Relaxed surfaces of SrAs2O6 (P-31m)

Miller indices refer to the conventional cell with roughly a = 4.8 Å, c = 5.4 Å. A slab's termination, or an adsorbate's site, needn't be the most stable one. Unless it was free, the lattice is the bulk crystal's, which may come from another functional.

A (10-11) slab (8 As, 24 O and 4 Sr atoms), relaxed in r2SCAN+rVV10:
36
Lattice="4.8616 0 0 2.4308 6.8678 0 0 0 27.4334" pbc="T T F"
O 2.741 2.984 7.692
O 3.909 0.563 7.784
As 2.483 1.512 8.446
O 3.954 6.819 8.386
Sr 4.79 4.329 8.607
O 0.889 2.085 9.196
As 4.87 0.491 9.295
O 6.758 5.618 9.678
O 3.375 1.406 9.967
O 0.633 0.317 11.008
O 3.979 4.586 10.961
As 2.468 5.525 11.433
O 1.543 3.978 11.785
Sr 2.379 1.65 12.188
O 5.837 6.221 12.263
As 4.898 4.672 12.568
O 3.404 5.625 13.012
O 4.301 3.018 13.086
O 5.422 4.68 14.348
O 1.457 2.073 14.421
As 4.825 3.026 14.865
O 3.886 1.477 15.17
Sr 2.483 6.048 15.245
O 3.318 3.72 15.648
As 2.394 2.173 16
O 1.797 0.513 16.426
O 5.744 3.112 16.472
O 6.348 6.292 17.466
O 2.965 2.08 17.755
As 2.422 0.339 18.138
O 3.972 5.613 18.237
Sr 4.933 3.369 18.826
O 0.907 0.879 19.047
As 2.379 6.186 18.987
O 3.384 0.267 19.649
O 2.121 4.714 19.741

A (11-22) slab (12 As, 36 O and 6 Sr atoms), relaxed in r2SCAN+rVV10:
54
Lattice="7.2853 0 0 0 8.4205 0 0 0 24.9869" pbc="T T F"
O 4.299 0 7.513
O 2.138 2.33 7.756
O 2.138 6.091 7.756
O 4.899 2.451 8.012
O 4.899 5.97 8.012
Sr 0.003 0 8.058
As 3.415 1.407 8.289
As 3.415 7.014 8.289
O 2.337 0 8.832
O 6.419 4.21 9.423
Sr 1.627 4.21 9.526
O 6.651 1.584 9.759
As 5.281 2.813 9.751
As 5.281 5.607 9.751
O 6.651 6.836 9.759
O 3.841 1.666 9.987
O 4.125 4.21 10.029
O 3.841 6.755 9.987
O 0.746 0 11.349
As 6.892 1.402 11.604
O 1.004 2.598 11.57
O 5.562 2.639 11.56
O 1.004 5.822 11.57
O 5.562 5.782 11.56
As 6.892 7.019 11.604
Sr 3.211 0 11.677
O 5.723 0 11.837
O 2.388 4.21 13.15
Sr 4.9 4.21 13.31
O 2.549 1.572 13.427
O 7.107 1.612 13.417
As 1.218 2.809 13.383
As 1.218 5.612 13.383
O 2.549 6.849 13.427
O 7.107 6.809 13.417
O 0.079 4.21 13.638
O 3.985 0 14.957
O 4.27 2.544 15
O 4.27 5.876 15
As 2.829 1.397 15.236
O 1.459 2.626 15.228
O 1.459 5.795 15.228
As 2.829 7.024 15.236
Sr 6.483 0 15.461
O 1.692 0 15.564
O 5.774 4.21 16.155
As 4.696 2.804 16.698
As 4.696 5.617 16.698
Sr 0.823 4.21 16.929
O 3.211 1.759 16.974
O 3.211 6.661 16.974
O 5.973 1.881 17.23
O 5.973 6.54 17.23
O 3.811 4.21 17.473

A (2-1-12) slab (12 As, 36 O and 6 Sr atoms), relaxed in r2SCAN+rVV10:
54
Lattice="7.2853 0 0 0 8.4205 0 0 0 26.6858" pbc="T T F"
O 0.33 0 7.898
O 2.102 1.916 8.507
O 2.102 6.505 8.507
Sr 3.915 0 8.938
As 0.621 1.357 9.078
As 0.621 7.063 9.078
O 6.092 1.596 9.191
O 6.092 6.825 9.191
O 5.671 4.21 9.457
O 1.01 0 10.208
Sr 2.539 4.21 10.221
O 0.556 2.66 10.361
O 0.556 5.76 10.361
As 6.034 2.825 10.595
As 6.034 5.595 10.595
O 4.263 2.522 10.96
O 4.263 5.899 10.96
O 4.078 0 11.336
O 6.29 4.21 11.732
O 6.191 1.631 12.007
O 6.191 6.79 12.007
As 4.443 1.398 12.459
As 4.443 7.023 12.459
Sr 0.695 0 12.624
O 2.674 1.571 12.892
O 2.674 6.849 12.892
O 2.41 4.21 13.093
O 4.847 0 13.593
O 4.583 2.639 13.793
O 4.583 5.782 13.793
Sr 6.562 4.21 14.062
As 2.814 2.812 14.227
As 2.814 5.608 14.227
O 1.066 2.58 14.678
O 1.066 5.841 14.678
O 0.967 0 14.954
O 3.178 4.21 15.35
O 2.993 1.688 15.726
O 2.993 6.732 15.726
As 1.223 1.385 16.091
As 1.223 7.036 16.091
O 6.701 1.55 16.324
O 6.701 6.871 16.324
Sr 4.718 0 16.465
O 6.246 4.21 16.478
O 1.586 0 17.228
O 1.165 2.614 17.495
O 1.165 5.806 17.495
As 6.636 2.853 17.608
As 6.636 5.567 17.608
Sr 3.342 4.21 17.748
O 5.154 2.294 18.179
O 5.154 6.126 18.179
O 6.927 4.21 18.788

A (20-21) slab (12 As, 36 O and 6 Sr atoms), relaxed in r2SCAN+rVV10:
54
Lattice="4.8616 0 0 2.4308 11.6399 0 0 0 27.0051" pbc="T T F"
O 1.07 0.636 7.364
O 2.693 8.479 7.914
O 3.68 2.48 8.061
As 4.822 1.341 8.345
Sr 4.536 10.088 8.458
O 3.847 6.214 8.805
As 2.425 7.338 9.104
O 6.605 11.568 9.253
O 1.469 5.853 9.547
O 5.694 8.133 9.634
O 0.668 1.859 9.916
Sr 2.593 3.601 10.2
As 4.821 6.657 10.251
O 3.326 7.754 10.57
O 3.931 11.035 10.686
As 4.863 0.425 10.913
O 4.287 5.138 11.143
O 3.379 1.372 11.412
O 6.379 10.712 11.693
O 5.434 7.032 11.944
As 4.874 11.602 12.187
O 0.949 0.987 12.348
O 1.51 4.526 12.629
Sr 2.383 8.566 12.658
As 4.869 5.556 12.857
O 4.295 10.144 13.141
O 3.361 6.445 13.429
O 3.931 4.162 13.576
O 2.997 0.463 13.864
As 2.423 5.051 14.148
Sr 4.91 2.041 14.347
O 5.782 6.08 14.376
O 6.344 9.62 14.657
As 4.849 10.645 14.818
O 1.858 3.575 15.062
O 3.344 11.535 15.312
O 3.913 9.235 15.593
O 3.005 5.468 15.862
As 2.429 10.181 16.092
O 5.792 11.212 16.319
O 3.966 2.852 16.435
As 2.472 3.95 16.754
Sr 4.7 7.006 16.805
O 6.624 8.748 17.089
O 1.598 2.474 17.371
O 5.824 4.753 17.458
O 3.118 10.679 17.752
As 4.867 3.269 17.901
O 3.445 4.392 18.2
Sr 2.756 0.519 18.547
As 2.47 9.266 18.66
O 3.612 8.127 18.944
O 4.599 2.128 19.091
O 6.222 9.97 19.641
